Relaxed structures: Tl(0001) on Ti-ended Ti3SiC2(0001) (312 MAX structure)

The metal film is strained to fit the substrate, and the learned potential PET-MAD placed it. DFT then relaxed the substrate's upper half and the film's two nearest planes, with the rest of the film rigid.

The strained film alone (28 Tl atoms), relaxed in r2SCAN+rVV10:
28
Lattice="-4.5923 -7.9541 0 9.1846 0 0 0 0 37.6001" pbc="T T F"
Tl -0.508 -5.709 23.75
Tl -3.823 -6.799 23.77
Tl 2.819 -4.534 23.762
Tl 6.089 -3.412 23.758
Tl 0.23 -2.378 23.813
Tl 3.526 -1.078 23.8
Tl 6.78 -0.048 23.779
Tl -1.808 -7.224 26.449
Tl 1.469 -6.084 26.435
Tl 4.753 -4.938 26.455
Tl -1.16 -3.836 26.46
Tl 2.152 -2.674 26.458
Tl 5.444 -1.554 26.468
Tl 8.709 -0.404 26.451
Tl 0.146 -7.61 29.105
Tl 3.426 -6.474 29.105
Tl -2.478 -5.337 29.105
Tl 0.802 -4.201 29.105
Tl 4.082 -3.065 29.105
Tl 7.362 -1.928 29.105
Tl 1.458 -0.792 29.105
Tl -3.79 -6.852 31.863
Tl -0.51 -5.716 31.863
Tl 2.77 -4.58 31.863
Tl 6.05 -3.444 31.863
Tl 0.146 -2.307 31.863
Tl 3.426 -1.171 31.863
Tl 6.706 -0.035 31.863

The substrate's slab alone (36 C, 18 Si and 54 Ti atoms), relaxed in r2SCAN+rVV10:
108
Lattice="-4.5923 -7.9541 0 9.1846 0 0 0 0 37.6001" pbc="T T F"
Si -3.063 -5.304 5.5
Si -0.002 -5.304 5.5
Si 3.06 -5.304 5.5
Si -1.532 -2.653 5.5
Si 1.529 -2.653 5.5
Si 4.591 -2.653 5.5
Si -0.002 -0.002 5.5
Si 3.06 -0.002 5.5
Si 6.122 -0.002 5.5
Ti -3.062 -7.071 7.644
Ti 0 -7.071 7.644
Ti 3.061 -7.071 7.644
Ti -1.531 -4.419 7.644
Ti 1.531 -4.419 7.644
Ti 4.592 -4.419 7.644
Ti 0 -1.768 7.644
Ti 3.061 -1.768 7.644
Ti 6.123 -1.768 7.644
C -1.531 -6.187 8.748
C 1.531 -6.187 8.748
C 4.592 -6.187 8.748
C 0 -3.535 8.748
C 3.062 -3.535 8.748
C 6.123 -3.535 8.748
C 1.531 -0.884 8.748
C 4.592 -0.884 8.748
C 7.654 -0.884 8.748
Ti -3.061 -5.303 10.032
Ti 0 -5.303 10.032
Ti 3.062 -5.303 10.032
Ti -1.531 -2.651 10.032
Ti 1.531 -2.651 10.032
Ti 4.592 -2.651 10.032
Ti 0 0 10.032
Ti 3.062 0 10.032
Ti 6.123 0 10.032
C -3.062 -7.071 11.312
C 0 -7.071 11.312
C 3.062 -7.071 11.312
C -1.531 -4.419 11.312
C 1.531 -4.419 11.312
C 4.592 -4.419 11.312
C 0 -1.768 11.312
C 3.062 -1.768 11.312
C 6.123 -1.768 11.312
Ti -1.531 -6.186 12.421
Ti 1.531 -6.186 12.421
Ti 4.592 -6.186 12.421
Ti 0 -3.535 12.421
Ti 3.062 -3.535 12.421
Ti 6.123 -3.535 12.421
Ti 1.531 -0.884 12.421
Ti 4.592 -0.884 12.421
Ti 7.654 -0.884 12.421
Si -3.061 -5.303 14.446
Si 0 -5.303 14.446
Si 3.062 -5.303 14.446
Si -1.531 -2.651 14.446
Si 1.531 -2.651 14.446
Si 4.592 -2.651 14.446
Si 0 0 14.446
Si 3.062 0 14.446
Si 6.123 0 14.446
Ti -1.531 -6.187 16.487
Ti 1.531 -6.187 16.487
Ti 4.593 -6.187 16.487
Ti 0 -3.536 16.487
Ti 3.062 -3.536 16.487
Ti 6.123 -3.536 16.487
Ti 1.531 -0.884 16.487
Ti 4.593 -0.884 16.487
Ti 7.654 -0.884 16.487
C -3.061 -7.071 17.59
C 0 -7.071 17.59
C 3.062 -7.071 17.59
C -1.53 -4.42 17.59
C 1.531 -4.42 17.59
C 4.593 -4.42 17.59
C 0 -1.768 17.59
C 3.062 -1.768 17.59
C 6.123 -1.768 17.59
Ti -3.061 -5.303 18.853
Ti 0.001 -5.303 18.853
Ti 3.062 -5.303 18.853
Ti -1.53 -2.652 18.853
Ti 1.532 -2.652 18.853
Ti 4.593 -2.652 18.853
Ti 0.001 -0.001 18.853
Ti 3.062 -0.001 18.853
Ti 6.124 -0.001 18.853
C -1.53 -6.188 20.187
C 1.532 -6.188 20.187
C 4.593 -6.188 20.187
C 0.001 -3.536 20.187
C 3.062 -3.536 20.187
C 6.124 -3.536 20.187
C 1.532 -0.885 20.187
C 4.593 -0.885 20.187
C 7.655 -0.885 20.187
Ti -3.06 -7.071 21.218
Ti 0.001 -7.071 21.218
Ti 3.063 -7.071 21.218
Ti -1.53 -4.42 21.218
Ti 1.532 -4.42 21.218
Ti 4.593 -4.42 21.218
Ti 0.001 -1.769 21.218
Ti 3.063 -1.769 21.218
Ti 6.124 -1.769 21.218

The strained film alone (28 Tl atoms), relaxed in r2SCAN+rVV10:
28
Lattice="-4.5923 -7.9541 0 9.1846 0 0 0 0 37.6001" pbc="T T F"
Tl 2.975 -7.248 23.75
Tl -2.93 -6.111 23.75
Tl 0.351 -4.975 23.75
Tl 3.631 -3.839 23.75
Tl 6.911 -2.702 23.75
Tl 1.007 -1.566 23.75
Tl 4.287 -0.43 23.75
Tl -4.24 -7.624 26.443
Tl -0.96 -6.488 26.443
Tl 2.32 -5.352 26.443
Tl 5.601 -4.215 26.443
Tl -0.304 -3.079 26.443
Tl 2.976 -1.943 26.443
Tl 6.256 -0.806 26.443
Tl 2.977 -7.245 29.027
Tl -2.927 -6.108 29.027
Tl 0.353 -4.972 29.027
Tl 3.633 -3.836 29.027
Tl 6.913 -2.699 29.027
Tl 1.009 -1.563 29.027
Tl 4.289 -0.427 29.027
Tl -4.239 -7.623 31.785
Tl -0.959 -6.487 31.785
Tl 2.321 -5.351 31.785
Tl 5.601 -4.214 31.785
Tl -0.303 -3.078 31.785
Tl 2.977 -1.942 31.785
Tl 6.257 -0.806 31.785
